Relaxed surfaces of RbSi2P3 (C2/c)

Miller indices refer to the conventional cell with roughly a = 10.2 Å, b = 10.2 Å, c = 21.8 Å, beta = 96.8°. A slab's termination, or an adsorbate's site, needn't be the most stable one. Unless it was free, the lattice is the bulk crystal's, which may come from another functional.

A (001) slab (24 P, 8 Rb and 16 Si atoms), relaxed in r2SCAN:
48
Lattice="7.2177 0 0 0.0011 7.2177 0 0 0 34.6412" pbc="T T F"
P 6.314 3.607 7.954
P 6.315 7.205 7.954
Rb 2.706 3.608 8.124
Rb 2.707 7.204 8.123
Si 6.314 1.797 9.271
Si 6.315 5.406 9.284
P 0.979 1.797 10.524
P 4.432 1.797 10.525
P 0.975 5.406 10.554
P 4.437 5.406 10.555
Si 0.885 0.009 11.912
Si 4.526 0.009 11.913
Si 0.885 3.585 11.912
Si 4.526 3.585 11.913
P 2.705 3.695 13.27
P 6.315 3.699 13.3
P 2.706 7.118 13.27
P 6.316 7.113 13.3
Si 2.705 1.798 14.499
Si 6.315 1.798 14.512
P 0.906 1.799 15.822
P 4.505 1.799 15.821
Rb 0.908 5.406 15.872
Rb 4.507 5.406 15.868
Rb 2.712 1.812 18.773
Rb 6.311 1.812 18.769
P 2.713 5.419 18.82
P 6.313 5.419 18.819
Si 0.904 5.42 20.129
Si 4.514 5.42 20.143
P 0.903 0.104 21.341
P 0.904 3.519 21.341
P 4.513 0.1 21.371
P 4.514 3.523 21.371
Si 2.693 3.632 22.729
Si 6.334 3.632 22.729
Si 2.693 7.209 22.728
Si 6.334 7.208 22.729
P 2.782 1.812 24.086
P 6.243 1.812 24.087
P 2.787 5.421 24.116
P 6.24 5.421 24.117
Si 0.904 1.812 25.357
Si 0.905 5.421 25.37
Rb 4.512 0.014 26.518
Rb 4.513 3.609 26.517
P 0.904 0.013 26.687
P 0.905 3.611 26.687

A (11-1) slab (96 P, 32 Rb and 64 Si atoms), relaxed in r2SCAN with the first 84 atoms held:
192
Lattice="14.4355 0 0 -1.8053 22.3035 0 0 0 29.9885" pbc="T T F"
P 1.802 5.494 12.717
P 5.412 5.524 12.715
P 9.02 5.494 12.717
P 12.629 5.524 12.715
Si -0.001 12.564 12.71
Si 3.608 12.575 12.707
Si 7.216 12.564 12.71
Si 10.826 12.575 12.707
Si -0.018 4.149 12.94
Si 3.623 4.149 12.94
Si 7.2 4.149 12.94
Si 10.841 4.149 12.94
P -0.001 19.319 12.885
P 7.217 19.319 12.885
Rb 3.608 19.368 12.873
Rb 10.826 19.368 12.873
P 1.808 11.292 13.028
P 5.408 11.291 13.028
P 9.026 11.292 13.028
P 12.625 11.291 13.028
Rb 0.003 8.434 13.745
Rb 3.603 8.43 13.746
Rb 7.221 8.434 13.745
Rb 10.821 8.43 13.746
Si 1.787 15.519 13.814
Si 5.428 15.52 13.814
Si 9.005 15.519 13.814
Si 12.646 15.52 13.814
Rb 1.803 0.315 13.92
Rb 9.02 0.315 13.92
P 5.412 0.361 13.909
P 12.629 0.361 13.909
P -0.001 14.2 14.263
P 3.608 14.228 14.251
P 7.216 14.2 14.263
P 10.826 14.228 14.251
P 0.093 3.272 15.036
P 3.513 3.273 15.036
P 7.31 3.272 15.036
P 10.731 3.273 15.036
Si 0 18.472 14.952
Si 7.217 18.472 14.952
Si 5.412 2.08 15.335
Si 12.63 2.08 15.335
P 1.898 17.279 15.25
P 5.319 17.28 15.251
P 9.116 17.279 15.25
P 12.536 17.28 15.251
P 1.803 6.325 16.036
P 9.021 6.325 16.036
P 5.413 6.352 16.024
P 12.63 6.352 16.024
P 0 20.191 16.377
Rb 3.609 20.237 16.366
P 7.217 20.191 16.377
Rb 10.826 20.237 16.366
Si -0.017 5.033 16.472
Si 3.624 5.033 16.472
Si 7.201 5.033 16.472
Si 10.842 5.033 16.472
Rb 1.808 12.122 16.541
Rb 5.408 12.118 16.541
Rb 9.026 12.122 16.541
Rb 12.626 12.118 16.541
P 0.004 9.261 17.258
P 3.603 9.26 17.258
P 7.222 9.261 17.258
P 10.821 9.26 17.258
Si 1.788 16.403 17.346
Si 5.429 16.403 17.346
Si 9.006 16.403 17.346
Si 12.647 16.403 17.346
Rb 1.803 1.185 17.413
P 5.412 1.233 17.401
Rb 9.021 1.185 17.413
P 12.63 1.233 17.401
Si 1.803 7.977 17.579
Si 5.413 7.989 17.577
Si 9.021 7.977 17.579
Si 12.63 7.989 17.577
P 0 15.028 17.572
P 7.217 15.028 17.572
P 3.609 15.058 17.569
P 10.827 15.058 17.569
P 3.781 1.688 7.892
P 14.26 1.686 7.893
P 1.889 15.44 8.201
P 12.543 15.442 8.2
P 6.099 15.918 8.47
P 8.335 15.917 8.47
Si -0.001 16.443 8.616
P 9.021 4.274 8.881
P 1.802 4.612 8.908
Si 5.57 1.298 8.992
Si 12.471 1.297 8.992
P 5.441 4.686 8.953
P 12.601 4.686 8.954
Rb 3.39 18.4 8.976
Rb 11.044 18.402 8.976
P 7.217 17.69 9.279
Si -0.052 3.354 9.37
Si 3.657 3.355 9.371
P -0.001 18.474 9.449
Si 7.052 3.212 9.551
Si 10.99 3.212 9.551
Rb 5.424 10.189 9.747
Rb 9.034 10.229 9.735
Rb 1.802 10.308 9.682
Rb 12.617 10.253 9.705
Rb 0.001 21.913 9.883
Rb 7.215 21.851 10.163
P 0.007 7.539 10.325
P 3.596 7.532 10.325
P 7.276 7.455 10.268
P 10.769 7.458 10.268
Si 1.785 14.675 10.258
Si 12.647 14.678 10.258
Si 5.492 14.703 10.395
Si 8.941 14.702 10.395
P 3.83 21.891 10.355
P 10.6 21.891 10.356
Si 9.023 6.067 10.476
Si 1.799 6.212 10.535
Si 5.42 6.256 10.548
Si 12.622 6.258 10.548
P -0.004 13.256 10.542
P 3.649 13.341 10.48
P 7.216 13.26 10.549
P 10.786 13.342 10.48
P 0.078 2.42 11.488
P 3.528 2.421 11.489
Si -0.001 17.589 11.508
P 7.344 2.384 11.618
P 10.697 2.384 11.618
Si 7.217 17.488 11.627
P 1.904 16.389 11.75
P 5.269 16.427 11.794
P 9.165 16.426 11.794
P 12.529 16.391 11.75
Si 5.436 1.248 11.89
Si 12.605 1.248 11.89
Si -0.001 19.126 18.404
Si 7.217 19.351 18.408
P 0.086 4.149 18.507
P 7.306 4.142 18.514
P 10.739 4.143 18.515
P 3.524 4.152 18.508
P 1.987 18.189 18.597
P 12.446 18.19 18.597
Si 5.411 2.97 18.743
Si 12.633 2.969 18.743
P 5.338 18.167 18.699
P 9.096 18.166 18.699
P 5.426 7.429 19.722
P 12.626 7.427 19.721
Si -0.004 14.329 19.761
Si 7.215 14.371 19.774
Si 3.597 14.582 19.837
Si 10.836 14.581 19.837
Si -0.225 5.843 19.931
Si 3.838 5.846 19.93
Si 7.004 5.827 19.949
Si 11.043 5.828 19.949
P 1.804 7.069 19.957
P 9.022 7.066 19.956
P 1.859 13.168 20.081
P 5.341 13.182 20.078
P 9.089 13.186 20.079
P 12.571 13.163 20.08
P 7.217 20.82 20.08
Rb 0.004 10.444 20.517
Rb 3.587 10.362 20.542
Rb 10.795 10.359 20.545
Rb 7.221 10.485 20.517
Rb 3.849 20.744 20.586
Rb 10.583 20.743 20.587
Si 1.601 17.437 20.656
Si 12.831 17.438 20.656
Si 5.638 17.457 20.816
Si 8.794 17.455 20.815
P -0.001 19.294 20.834
P 5.387 2.645 20.966
P 12.657 2.644 20.966
Rb 9.023 2.081 21.166
P 7.215 15.928 21.349
P -0.003 15.998 21.278
P 3.591 16.41 21.406
P 10.841 16.41 21.406
Rb 1.805 3.221 21.516
P 5.407 4.753 21.454
P 12.638 4.753 21.454
Si 7.215 19.229 21.733

A (100) slab (72 P, 24 Rb and 48 Si atoms), relaxed in r2SCAN:
144
Lattice="10.2066 0 0 0 21.7873 0 0 0 31.061" pbc="T T F"
Si 8.077 6.12 7.928
Si 2.129 17.014 7.928
Rb 4.404 2.116 8.474
Rb 5.803 13.01 8.474
P 9.839 2.452 8.831
Si 6.581 7.684 8.773
P 0.367 13.346 8.831
Si 3.626 18.578 8.773
P 6.885 4.386 8.895
P 3.322 15.28 8.895
P 1.187 3.796 9.013
P 9.019 14.689 9.013
P 4.537 7.067 9.176
P 5.67 17.961 9.176
P 9.76 6.932 9.277
Rb 1.359 9.751 9.314
P 0.446 17.825 9.277
Rb 8.847 20.645 9.314
P 7.384 9.572 9.507
P 2.823 20.466 9.507
Si 8.147 3.117 10.25
Si 2.059 14.01 10.25
Si 5.706 5.595 10.388
Si 4.501 16.488 10.388
Si 0.474 5.345 10.556
Si 9.732 16.239 10.556
Si 8.523 8.098 10.781
Si 1.684 18.991 10.781
P 6.917 1.484 11.127
P 3.29 12.378 11.127
P 4.313 4.066 11.439
P 5.894 14.96 11.439
Rb 1.997 1.311 11.48
Rb 8.209 12.205 11.48
P 9.471 3.965 11.826
P 1.95 6.608 11.757
P 0.735 14.858 11.826
P 8.256 17.501 11.757
P 6.983 6.788 11.891
Rb 4.404 9.225 11.946
P 3.224 17.681 11.891
Rb 5.803 20.118 11.946
P 9.66 9.26 12.292
P 0.547 20.153 12.292
Si 5.668 2.644 12.599
Si 4.538 13.538 12.599
Si 3.133 5.159 13.014
Si 7.074 16.053 13.014
Si 8.182 5.284 13.066
Si 2.024 16.178 13.066
Si 0.686 7.722 13.312
Si 9.52 18.616 13.312
P 4.498 1.15 13.776
Rb 9.43 1.09 13.845
Rb 0.777 11.984 13.845
P 5.709 12.044 13.776
P 1.819 3.635 14.038
P 8.388 14.528 14.038
P 6.982 3.696 14.145
P 3.224 14.59 14.145
P 4.499 6.389 14.333
P 5.708 17.283 14.333
P 9.502 6.402 14.539
P 0.705 17.295 14.539
P 1.965 8.886 14.718
Rb 6.926 8.946 14.676
Rb 3.281 19.84 14.676
P 8.242 19.78 14.718
Si 3.195 2.274 15.213
Si 7.012 13.167 15.213
Si 0.623 4.848 15.53
Si 5.615 4.848 15.53
Si 4.591 15.742 15.53
Si 9.584 15.742 15.53
Si 3.195 7.423 15.848
Si 7.012 18.317 15.848
P 1.965 0.811 16.343
P 8.242 11.704 16.343
Rb 6.926 0.751 16.385
Rb 3.281 11.644 16.385
P 9.502 3.295 16.522
P 0.705 14.189 16.522
P 4.499 3.308 16.728
P 5.708 14.201 16.728
P 6.982 6.001 16.916
P 3.224 16.894 16.916
P 1.819 6.062 17.023
P 8.388 16.956 17.023
Rb 9.43 8.607 17.216
Rb 0.777 19.5 17.216
P 4.498 8.547 17.285
P 5.709 19.44 17.285
Si 0.686 1.975 17.749
Si 9.52 12.868 17.749
Si 8.182 4.413 17.995
Si 3.133 4.538 18.047
Si 2.024 15.306 17.995
Si 7.074 15.432 18.047
Si 5.668 7.052 18.462
Si 4.538 17.946 18.462
P 9.66 0.437 18.769
P 0.547 11.331 18.769
Rb 4.404 0.472 19.115
Rb 5.803 11.366 19.115
P 6.983 2.909 19.17
P 9.471 5.732 19.235
P 3.224 13.803 19.17
P 0.735 16.626 19.235
P 1.95 3.089 19.304
P 8.256 13.983 19.304
P 4.313 5.631 19.622
Rb 1.997 8.386 19.581
P 5.894 16.524 19.622
Rb 8.209 19.279 19.581
P 6.917 8.212 19.934
P 3.29 19.106 19.934
Si 8.523 1.599 20.28
Si 1.684 12.493 20.28
Si 0.474 4.352 20.505
Si 9.732 15.246 20.505
Si 5.706 4.102 20.673
Si 4.501 14.996 20.673
Si 8.147 6.58 20.811
Si 2.059 17.474 20.811
P 7.384 0.124 21.554
P 2.823 11.018 21.554
Rb 8.847 10.839 21.747
Rb 1.359 21.733 21.747
P 9.76 2.765 21.783
P 0.446 13.659 21.783
P 4.537 2.63 21.885
P 5.67 13.523 21.885
P 1.187 5.901 22.048
P 9.019 16.795 22.048
P 6.885 5.311 22.166
P 9.839 7.244 22.23
P 3.322 16.205 22.166
P 0.367 18.138 22.23
Si 6.581 2.013 22.288
Si 3.626 12.906 22.288
Rb 4.404 7.581 22.587
Rb 5.803 18.474 22.587
Si 8.077 3.576 23.133
Si 2.129 14.47 23.133

A (111) slab (48 P, 16 Rb and 32 Si atoms), relaxed in r2SCAN with the first 35 atoms held:
96
Lattice="7.2177 0 0 -1.8075 23.4433 0 0 0 29.2225" pbc="T T F"
P 1.801 10.725 12.201
P 5.411 10.751 12.217
Si 5.411 6.424 12.261
Si 1.785 20.888 12.408
Si 5.426 20.888 12.408
Rb 1.806 16.535 12.565
Rb 5.406 16.531 12.563
P 0.092 7.558 12.733
P 3.512 7.558 12.734
Rb 1.802 4.464 13.393
P 5.411 4.509 13.412
P 1.805 1.047 13.933
Rb 5.413 1.093 13.952
P 1.896 21.442 14.611
P 5.316 21.442 14.612
Rb 0.002 12.469 14.782
Rb 3.602 12.465 14.78
Si -0.018 8.112 14.937
Si 3.623 8.112 14.937
P -0.003 18.249 15.128
P 3.607 18.275 15.144
Si -0.003 22.576 15.084
P 1.802 9.409 15.358
P 5.412 9.438 15.365
Si 5.411 5.024 15.587
Si 1.786 19.487 15.768
Si 5.427 19.487 15.769
P 1.807 15.189 15.914
P 5.406 15.188 15.913
P 0.097 6.142 16.052
P 3.508 6.142 16.053
Si -0.003 16.399 16.418
Si 3.607 16.409 16.423
Rb 1.803 3.074 16.734
P 5.412 3.118 16.752
P 0.197 0.726 7.82
Si 3.627 10.965 8.149
Si -0.026 10.969 8.155
Rb 3.564 15.34 8.309
Rb -0.043 15.387 8.345
P 3.481 21.261 8.324
P -0.054 21.004 8.35
P 1.8 12.215 8.635
P 5.408 12.284 8.635
Si 2.01 0.889 8.946
Si 5.415 22.289 9.014
P 1.786 17.996 9.25
P 5.324 18.034 9.211
Si 1.596 22.31 9.179
P 0.12 9.028 9.354
P 3.492 9.026 9.357
Si 5.416 8.022 9.609
Si 3.54 19.332 9.627
Rb 1.822 5.959 9.691
Si -0.045 19.199 9.673
P 5.416 5.921 10.083
Rb 5.708 2.462 10.268
P 2.159 2.351 10.56
Si 1.801 12.598 10.908
Si 5.41 12.605 10.905
P 1.968 22.814 11.341
P 5.367 22.844 11.255
P 0 13.811 11.439
P 3.602 13.81 11.434
Si -0.027 9.503 11.589
Si 3.63 9.503 11.59
Si 1.888 0.469 11.804
P -0.012 19.573 11.922
P 3.602 19.616 11.897
P -0.011 23.062 17.335
Rb 3.57 23.197 17.323
Si 1.807 9.794 17.629
Si 5.417 9.946 17.585
P 5.179 20.115 17.822
P 1.909 20.061 17.911
P 0.044 11.119 18.017
P 3.572 11.118 18.016
Si -0.105 6.831 18.225
Si 3.718 6.832 18.225
Si -0.068 21.004 18.294
P 0.051 16.823 18.662
P 3.719 16.926 18.818
Si 5.411 3.389 18.917
P 5.416 8.164 18.912
P 1.806 7.89 18.954
Rb 5.43 13.746 19.011
Si 5.609 18.312 19.041
Rb 1.834 13.795 19.057
Si 1.827 18.178 19.146
P 4.279 5.209 19.771
P 6.551 5.206 19.768
P 5.406 1.683 20.212
P -0.476 19.931 20.474
Rb 1.78 2.544 20.703
Rb 3.628 21.592 20.871
P 1.325 18.993 21.16

A (111) slab (48 P, 16 Rb and 32 Si atoms), relaxed in r2SCAN with the first 35 atoms held:
96
Lattice="7.2177 0 0 -1.8075 23.4433 0 0 0 29.2225" pbc="T T F"
P 1.801 10.725 12.201
P 5.411 10.751 12.217
Si 5.411 6.424 12.261
Si 1.785 20.888 12.408
Si 5.426 20.888 12.408
Rb 1.806 16.535 12.565
Rb 5.406 16.531 12.563
P 0.092 7.558 12.733
P 3.512 7.558 12.734
Rb 1.802 4.464 13.393
P 5.411 4.509 13.412
P 1.805 1.047 13.933
Rb 5.413 1.093 13.952
P 1.896 21.442 14.611
P 5.316 21.442 14.612
Rb 0.002 12.469 14.782
Rb 3.602 12.465 14.78
Si -0.018 8.112 14.937
Si 3.623 8.112 14.937
P -0.003 18.249 15.128
P 3.607 18.275 15.144
Si -0.003 22.576 15.084
P 1.802 9.409 15.358
P 5.412 9.438 15.365
Si 5.411 5.024 15.587
Si 1.786 19.487 15.768
Si 5.427 19.487 15.769
P 1.807 15.189 15.914
P 5.406 15.188 15.913
P 0.097 6.142 16.052
P 3.508 6.142 16.053
Si -0.003 16.399 16.418
Si 3.607 16.409 16.423
Rb 1.803 3.074 16.734
P 5.412 3.118 16.752
P 0.195 0.732 7.821
Si 3.595 10.858 7.95
Rb 3.559 15.374 8.285
P -0.057 21.007 8.346
P 3.479 21.263 8.323
Si -0.045 11.042 8.438
Rb -0.049 15.367 8.382
P 1.824 12.207 8.637
P 5.335 12.261 8.62
Si 2.011 0.888 8.946
Si 5.412 22.293 9.014
P 1.784 17.998 9.243
P 5.324 18.037 9.205
Si 1.594 22.309 9.18
P 0.097 8.999 9.343
P 3.456 9.023 9.366
Si 5.366 8.016 9.615
Si 3.539 19.333 9.626
Rb 1.85 5.94 9.725
Si -0.045 19.202 9.669
P 5.446 5.917 10.083
Rb 5.704 2.46 10.277
P 2.156 2.351 10.559
Si 1.785 12.599 10.904
Si 5.409 12.603 10.898
P 1.967 22.815 11.34
P 5.363 22.844 11.255
P 3.596 13.811 11.415
P -0.011 13.81 11.451
Si -0.027 9.507 11.596
Si 3.63 9.498 11.586
Si 1.886 0.469 11.805
P -0.012 19.574 11.919
P 3.601 19.616 11.895
P -0.01 23.063 17.329
Rb 3.571 23.207 17.335
Si 1.807 9.796 17.63
Si 5.418 9.95 17.585
P 5.178 20.118 17.82
P 1.911 20.064 17.909
P 0.045 11.123 18.016
P 3.572 11.122 18.013
Si -0.106 6.834 18.227
Si 3.719 6.832 18.226
Si -0.067 21.008 18.288
P 0.052 16.825 18.662
P 3.719 16.928 18.818
Si 5.409 3.399 18.917
P 5.415 8.168 18.911
P 1.807 7.892 18.953
Rb 5.431 13.746 19.012
Si 5.61 18.316 19.04
Rb 1.835 13.797 19.056
Si 1.828 18.181 19.145
P 4.276 5.216 19.774
P 6.551 5.213 19.77
P 5.403 1.692 20.213
P -0.475 19.937 20.47
Rb 1.788 2.623 20.725
Rb 3.631 21.602 20.878
P 1.326 19 21.157

A (110) slab (48 P, 16 Rb and 32 Si atoms), relaxed in r2SCAN:
96
Lattice="7.2177 0 0 -1.8064 21.7122 0 0 0 29.816" pbc="T T F"
P 3.609 15.781 7.736
P 0 15.291 7.897
P 0.001 18.605 8.075
Rb 3.603 20.084 8.42
Si 1.586 16.782 8.454
Si 5.632 16.783 8.453
P 0.047 4.296 8.753
P 3.522 4.274 8.751
P 1.865 12.636 9.332
P 5.352 12.635 9.335
Si 5.399 3.399 9.353
Rb 3.61 9.675 9.406
Rb 0.002 9.752 9.414
Si 3.609 14.032 9.461
Si 0 13.814 9.588
Rb 1.789 1.737 10.132
Si 0 18.663 10.449
P 5.407 1.494 10.512
P 1.957 17.634 10.465
P 5.259 17.635 10.463
Si -0.018 5.414 10.627
Si 3.638 5.421 10.614
P 1.807 6.808 10.641
P 5.425 6.863 10.655
P -0.001 14.677 11.718
P 3.609 14.65 11.684
Si 1.819 16.013 11.985
Si 5.398 16.015 11.983
P 0.001 20.118 12.135
Rb 3.608 20.197 12.316
Si 5.411 2.731 12.4
P 0.089 3.977 12.399
P 3.523 3.987 12.392
Si 1.806 7.902 12.648
Si 5.415 7.933 12.647
P 0.015 9.243 12.806
P 3.597 9.238 12.81
Rb 1.813 12.133 13.322
Rb 5.405 12.123 13.318
P 1.893 17.316 13.819
P 5.323 17.319 13.815
Si 0 18.586 13.806
Rb 1.807 1.307 13.903
P 5.411 1.318 14.144
Si 3.646 5.224 14.25
Si -0.034 5.22 14.252
P 1.804 6.552 14.482
P 5.416 6.62 14.491
P -0.004 14.492 15.325
P 3.608 14.56 15.334
Si 1.767 15.888 15.566
Si 5.447 15.892 15.564
P 0.002 19.794 15.672
Rb 3.605 19.805 15.913
Si 5.412 2.526 16.011
P 0.089 3.793 16.001
P 3.52 3.796 15.997
Rb 0.008 8.989 16.498
Rb 3.599 8.979 16.494
P 1.815 11.874 17.007
P 5.398 11.869 17.01
Si -0.003 13.179 17.169
Si 3.606 13.21 17.168
P 1.889 17.124 17.424
P 5.324 17.135 17.417
Si 0.002 18.381 17.416
Rb 1.804 0.915 17.5
P 5.412 0.994 17.681
Si 0.014 5.097 17.833
Si 3.594 5.098 17.831
P 5.413 6.435 18.098
P 1.804 6.462 18.132
P -0.012 14.249 19.161
P 3.605 14.304 19.175
Si 1.775 15.691 19.202
Si 5.431 15.698 19.189
P 0.005 19.618 19.304
Si 5.413 2.449 19.367
P 0.153 3.477 19.353
P 3.455 3.478 19.351
Rb 3.623 19.375 19.684
Si 5.413 7.297 20.228
Si 1.804 7.079 20.355
Rb 1.803 11.437 20.41
Rb 5.411 11.36 20.402
P 0.06 8.477 20.481
P 3.547 8.476 20.484
Si 0.014 17.712 20.463
P 1.89 16.838 21.065
P 5.366 16.816 21.063
Rb 1.809 1.028 21.396
Si -0.22 4.329 21.363
Si 3.827 4.33 21.362
P 5.411 2.507 21.741
P 5.413 5.821 21.919
P 1.804 5.331 22.08

A (021) slab (72 P, 24 Rb and 48 Si atoms), relaxed in r2SCAN with the first 62 atoms held:
144
Lattice="10.2082 0 0 2.5497 22.2307 0 0 0 30.7573" pbc="T T F"
Si 4.466 8.527 12.252
Si 10.845 14.301 12.301
P 8.36 4.396 12.52
P 3.119 4.336 12.646
P 4.468 20.919 12.554
Rb 9.565 20.965 12.559
Si 3.188 16.825 12.873
Si 8.292 16.814 12.917
P 10.779 7.042 13.144
Rb 4.461 12.67 13.231
P 9.572 12.722 13.236
P 5.812 7.039 13.284
Si 7.018 2.892 13.545
Si 5.74 19.339 13.489
P 6.946 15.191 13.75
P 3.186 9.509 13.798
Rb 8.297 9.56 13.803
P 1.979 15.188 13.89
Si 4.465 5.416 14.117
Si 9.57 5.406 14.16
P 9.639 17.894 14.387
Rb 3.193 1.266 14.475
P 8.29 1.312 14.479
P 4.398 17.835 14.514
Si 1.913 7.93 14.733
Si 8.292 13.703 14.782
P 0.707 3.782 14.993
P 7.013 20.333 15.031
Rb 12.124 20.382 15.05
P 5.675 3.78 15.133
Si 5.763 16.234 15.379
Si 10.821 16.233 15.378
P 8.224 6.486 15.631
Rb 1.915 12.09 15.709
P 7.013 12.133 15.725
P 3.256 6.425 15.757
Si 9.569 2.295 16.025
Si 8.293 18.764 15.976
P 4.398 14.634 16.243
P 10.849 8.926 16.275
Rb 5.738 8.969 16.292
P 9.638 14.573 16.37
Si 1.89 4.825 16.622
Si 7.041 4.826 16.622
P 12.187 17.279 16.867
P 0.641 0.726 16.969
Rb 5.738 0.678 16.951
P 6.947 17.277 17.008
Si 9.57 7.356 17.219
Si 5.741 13.129 17.268
P 3.256 3.225 17.487
P 9.572 19.748 17.521
Rb 4.461 19.794 17.526
P 8.223 3.165 17.613
Si 8.292 15.653 17.84
Si 3.188 15.643 17.884
P 5.675 5.871 18.111
Rb 9.565 11.499 18.198
P 4.468 11.55 18.203
P 0.708 5.868 18.251
Si 1.914 1.72 18.512
Si 10.844 18.167 18.456
Si 2.97 18.246 7.917
P 5.588 7.983 7.958
Rb 9.583 14.262 8.006
P 10.008 8.97 8.207
P 4.79 14.511 8.418
Rb 3.437 10.581 8.5
P 8.34 10.244 8.67
P 6.343 15.831 8.75
P 12.016 16.415 8.723
Si 11.664 19.696 8.944
Si 2.777 4.948 9.006
Rb 8.206 2.604 9.308
Si 4.502 6.609 9.255
P 4.67 18.911 9.336
P 9.636 19.03 9.337
Si 9.76 7.22 9.423
P 3.077 2.89 9.568
Si 6.748 8.914 9.638
P 0.68 5.288 9.81
Rb 6.605 21.611 9.804
Si 3.09 15.006 9.91
P 12.453 21.504 9.86
P 5.92 5.009 10.021
Si 10.829 17.434 10.35
Si 5.641 17.228 10.452
P 3.109 7.678 10.692
P 1.85 13.313 10.668
Rb 7.259 12.991 10.782
P 8.196 7.718 10.904
Si 3.394 19.886 10.933
Si 4.601 3.546 11.097
P 5.663 10.096 11.238
Rb 10.935 10.179 11.342
P 9.466 15.822 11.272
P 4.474 15.656 11.527
Si 1.943 6.024 11.653
Si 7.016 6.006 11.69
P 7.066 18.384 11.835
P 12.127 18.445 11.946
Rb 0.588 1.854 11.974
P 5.785 1.879 11.965
P 8.32 8.316 18.791
P 1.925 14.014 18.807
Rb 3.225 8.333 18.902
P 7.063 14.09 18.928
Si 9.58 4.231 19.074
Si 4.402 4.294 19.087
P 4.461 16.822 19.229
Rb 8.415 0.141 19.41
P 3.194 0.136 19.483
P 9.464 16.642 19.491
Si 7.098 6.691 19.728
P 5.693 2.64 19.789
Si 3.404 12.58 19.825
P 12.074 19.204 20.028
P 0.567 2.628 20.156
Si 5.623 15.247 20.297
Si 10.837 15.042 20.383
Rb 7.654 19.497 20.36
P 8.389 5.11 20.763
P 3.354 5.301 20.821
Si 3.075 17.518 20.828
P 2.254 10.974 20.913
Si 4.257 1.41 21.001
Rb 6.549 10.761 20.96
Si 2.32 3.407 21.306
Si 6.625 3.824 21.442
P 5.912 7.46 21.402
P 9.647 13.42 21.401
P 4.676 13.561 21.426
Rb 10.505 7.685 21.476
Si 1.48 12.784 21.816
P 12.002 16.096 22.005
P 6.281 16.636 22.014
Rb 3.581 21.602 22.138
P 5.963 0.485 22.312
P 4.759 18.004 22.336
Si 5.107 5.549 22.351
P 7.316 1.982 22.659
P 3.068 2.096 22.801
Si 2.972 14.272 22.816
Rb 9.138 15.822 23.718

A (010) slab (72 P, 24 Rb and 48 Si atoms), relaxed in r2SCAN with the first 48 atoms held:
144
Lattice="10.2082 0 0 -2.5544 21.637 0 0 0 30.0726" pbc="T T F"
Si 1.914 2.821 13.122
Si -0.639 5.409 13.099
Si 4.465 5.409 13.144
Si 7.017 7.998 13.122
P 1.909 12.316 13.123
Rb 7.02 12.27 13.117
P -0.706 14.869 13.053
P 7.082 17.587 13.053
P 4.468 20.139 13.123
Rb -0.643 20.185 13.117
P 4.534 14.839 13.191
P 1.843 17.617 13.191
P 5.811 4.02 14.327
P 3.12 6.798 14.327
P 3.186 1.498 14.394
Rb 8.297 1.452 14.401
P 5.745 9.321 14.394
Rb 0.634 9.367 14.401
Si 0.636 13.639 14.396
Si -1.916 16.228 14.418
Si 3.188 16.228 14.374
Si 5.74 18.816 14.396
P 0.571 4.05 14.464
P 8.36 6.768 14.464
P 6.946 14.839 15.602
P -0.57 17.616 15.602
Si 4.465 2.809 15.673
Si 1.936 5.41 15.673
Si 6.995 5.409 15.673
Si 4.466 8.009 15.673
P -0.636 12.317 15.668
Rb 4.461 12.266 15.675
P 1.979 14.868 15.738
P 4.398 17.587 15.738
P 7.013 20.138 15.668
Rb 1.916 20.189 15.675
Rb 0.634 1.448 16.946
P 8.36 4.05 16.883
P 0.571 6.769 16.883
Rb 8.297 9.371 16.946
Si 8.292 13.628 16.948
Si 0.613 16.227 16.948
Si 5.763 16.228 16.948
Si -1.916 18.828 16.948
P 5.745 1.499 16.953
P 3.119 4.021 17.019
P 5.812 6.798 17.019
P 3.186 9.32 16.953
Rb 1.714 13.787 6.941
Rb 4.662 18.668 6.941
Si 4.465 5.409 7.685
P 4.539 15.186 7.789
P 1.838 17.27 7.789
P 7.271 13.132 7.935
P -1.407 14.52 7.915
P 7.783 17.936 7.915
P -0.894 19.323 7.935
Si 7.912 3.656 7.999
Si 1.019 7.163 7.999
Si -0.639 5.409 8.334
Rb 2.489 1.02 8.864
Rb 6.442 9.799 8.864
P 5.898 4.24 8.989
P 3.033 6.578 8.989
P 8.432 1.784 9.063
P 0.499 9.035 9.063
Si 3.188 16.228 9.197
P 0.84 4.03 9.323
P 8.091 6.789 9.323
Si 5.588 13.952 9.285
Si 0.788 18.504 9.285
Si -1.916 16.228 9.377
Rb -0.316 12.161 10.501
P 4.542 12.356 10.485
P 1.874 14.824 10.455
P 4.503 17.631 10.455
P 1.835 20.1 10.485
Rb 6.693 20.294 10.501
Si 9.684 2.817 10.591
Si 1.953 5.441 10.632
Si 6.978 5.378 10.632
Si -0.753 8.001 10.591
P 6.978 14.991 10.706
P -0.602 17.464 10.706
Rb 5.677 1.433 11.578
Rb 3.254 9.386 11.578
P 3.312 4.052 11.777
P 5.619 6.766 11.777
Si 3.205 13.6 11.801
Si 3.172 18.855 11.801
P 0.662 1.457 11.884
P 8.25 3.985 11.918
P 0.681 6.833 11.918
P 8.269 9.362 11.884
Si 0.736 16.147 11.88
Si 5.64 16.308 11.88
Si -0.639 5.409 18.13
Si 4.465 5.409 18.221
P 7.044 12.261 18.183
P 4.474 14.875 18.197
P 1.903 17.58 18.197
P -0.667 20.194 18.183
Si 6.985 2.848 18.29
Si 1.946 7.971 18.29
P -0.573 14.842 18.322
P 6.949 17.613 18.322
Rb 1.811 12.319 18.354
Rb 4.565 20.136 18.354
P 0.644 3.91 19.117
P 8.287 6.908 19.117
Rb 3.41 1.37 19.457
Rb 5.521 9.449 19.457
Si 5.908 13.64 19.494
Si -1.916 16.228 19.535
Si 3.188 16.228 19.527
Si 0.469 18.816 19.494
P 5.728 4.198 19.664
P 3.203 6.621 19.664
P 8.114 1.562 19.766
P 0.817 9.256 19.766
Si 1.751 5.095 20.614
Si 7.18 5.723 20.614
Si 9.554 3 20.664
Si -0.623 7.819 20.664
P 4.503 12.402 20.746
P 1.873 20.053 20.746
P 1.889 14.879 20.884
P 7.134 14.88 20.922
P -0.758 17.575 20.922
P 4.488 17.577 20.884
Rb -1.222 12.037 21.134
Rb 7.599 20.418 21.134
Si 3.947 14.327 21.539
Si 2.429 18.128 21.539
P 0.901 2.127 22.035
P 2.517 3.526 22.01
P 8.719 4.672 22.022
P 0.212 6.147 22.022
P 6.414 7.292 22.01
P 8.03 8.692 22.035
Si 5.489 15.94 22.207
Si 0.887 16.515 22.207
Rb 5.969 2.465 22.578
Rb 2.962 8.353 22.578
